Relaxed surfaces of In3TaS4 (I-43m)

Miller indices refer to the conventional cell with roughly a = 7.5 Å. A slab's termination, or an adsorbate's site, needn't be the most stable one. Unless it was free, the lattice is the bulk crystal's, which may come from another functional.

A (110) slab (9 In, 12 S and 3 Ta atoms), relaxed in r2SCAN+rVV10 with the first 12 atoms held:
24
Lattice="6.5416 0 0 -2.1805 6.1675 0 0 0 30.9236" pbc="T T F"
S 1.423 2.013 11.976
In 4.361 1.542 12.791
In 0 4.626 12.791
S 3.604 5.096 13.607
Ta 0 0 15.462
S 2.272 0 15.462
S -0.757 2.142 15.462
In 2.181 3.084 15.462
S 3.604 5.096 17.317
In 4.361 1.542 18.132
In 0 4.626 18.132
S 1.423 2.013 18.948
In -0.436 4.208 8.033
S 1.24 1.956 8.331
Ta 2.201 3.027 10.085
S 1.298 5.113 10.059
In 6.361 0.343 10.222
S 4.481 3.04 10.18
In 6.361 0.343 20.701
S 4.481 3.04 20.743
Ta 2.201 3.027 20.839
S 1.298 5.113 20.864
S 1.24 1.956 22.593
In -0.436 4.208 22.891

A (110) slab (12 In, 16 S and 4 Ta atoms), relaxed in r2SCAN+rVV10 with the first 12 atoms held:
32
Lattice="6.5416 0 0 -2.1805 6.1675 0 0 0 36.2647" pbc="T T F"
Ta 0 0 15.462
S 2.272 0 15.462
S -0.757 2.142 15.462
In 2.181 3.084 15.462
S 3.604 5.096 17.317
In 4.361 1.542 18.132
In 0 4.626 18.132
S 1.423 2.013 18.948
In 0 0 20.803
Ta 2.181 3.084 20.803
S 4.453 3.084 20.803
S 1.423 5.226 20.803
In -0.607 4.417 7.703
S 1.012 2.244 8.555
S 1.173 5.696 9.446
Ta 2.023 3.674 10.013
S 4.327 3.699 10.049
In 5.906 1.396 10.632
In -0.58 5.523 11.768
S 1.014 3.21 12.009
In 4.034 1.21 13.267
S 3.455 5.118 13.663
S 1.274 2.034 22.602
In -0.327 4.294 22.998
S 5.375 0.126 24.256
In 3.781 2.439 24.497
In 1.545 4.48 25.633
S 2.146 0.615 26.215
Ta -0.158 0.59 26.252
S 5.534 2.612 26.819
S 3.192 5.327 27.71
In 3.754 1.333 28.561

A (100) slab (9 In, 12 S and 3 Ta atoms), relaxed in r2SCAN+rVV10 with the first 8 atoms held:
24
Lattice="7.5536 0 0 0 7.5536 0 0 0 25.0773" pbc="T T F"
S 5.089 2.465 11.227
S 2.465 5.089 11.227
In 0 0 12.539
In 3.777 0 12.539
In 0 3.777 12.539
Ta 3.777 3.777 12.539
S 2.465 2.465 13.85
S 5.089 5.089 13.85
S 6.209 1.345 7.56
S 1.345 6.209 7.56
Ta 0 0 8.77
In 3.777 0 8.772
In 0 3.777 8.772
In 3.777 3.777 9.007
S 1.335 1.335 10.077
S 6.219 6.219 10.077
S 6.219 1.335 15
S 1.335 6.219 15
In 3.777 3.777 16.07
Ta 0 0 16.307
In 3.777 0 16.306
In 0 3.777 16.306
S 1.345 1.345 17.517
S 6.209 6.209 17.517

A (100) slab (15 In, 20 S and 5 Ta atoms), relaxed in r2SCAN+rVV10 with the first 12 atoms held:
40
Lattice="7.5536 0 0 0 7.5536 0 0 0 32.6308" pbc="T T F"
S 2.465 2.465 13.85
S 5.089 5.089 13.85
S 6.242 1.312 15.004
S 1.312 6.242 15.004
Ta 0 0 16.315
In 3.777 0 16.315
In 0 3.777 16.315
In 3.777 3.777 16.315
S 1.312 1.312 17.627
S 6.242 6.242 17.627
S 5.089 2.465 18.78
S 2.465 5.089 18.78
S 6.205 1.349 7.539
S 1.349 6.205 7.539
Ta 0 0 8.741
In 3.777 0 8.759
In 0 3.777 8.759
In 3.777 3.777 9.011
S 1.333 1.333 10.052
S 6.221 6.221 10.052
S 5.082 2.472 11.219
S 2.472 5.082 11.219
In 0 0 12.475
In 3.777 0 12.49
In 0 3.777 12.49
Ta 3.777 3.777 12.552
In 3.777 0 20.141
In 0 3.777 20.141
Ta 3.777 3.777 20.079
In 0 0 20.156
S 2.472 2.472 21.411
S 5.082 5.082 21.411
S 6.221 1.333 22.579
S 1.333 6.221 22.579
In 3.777 3.777 23.62
Ta 0 0 23.89
In 3.777 0 23.871
In 0 3.777 23.871
S 1.349 1.349 25.092
S 6.205 6.205 25.092
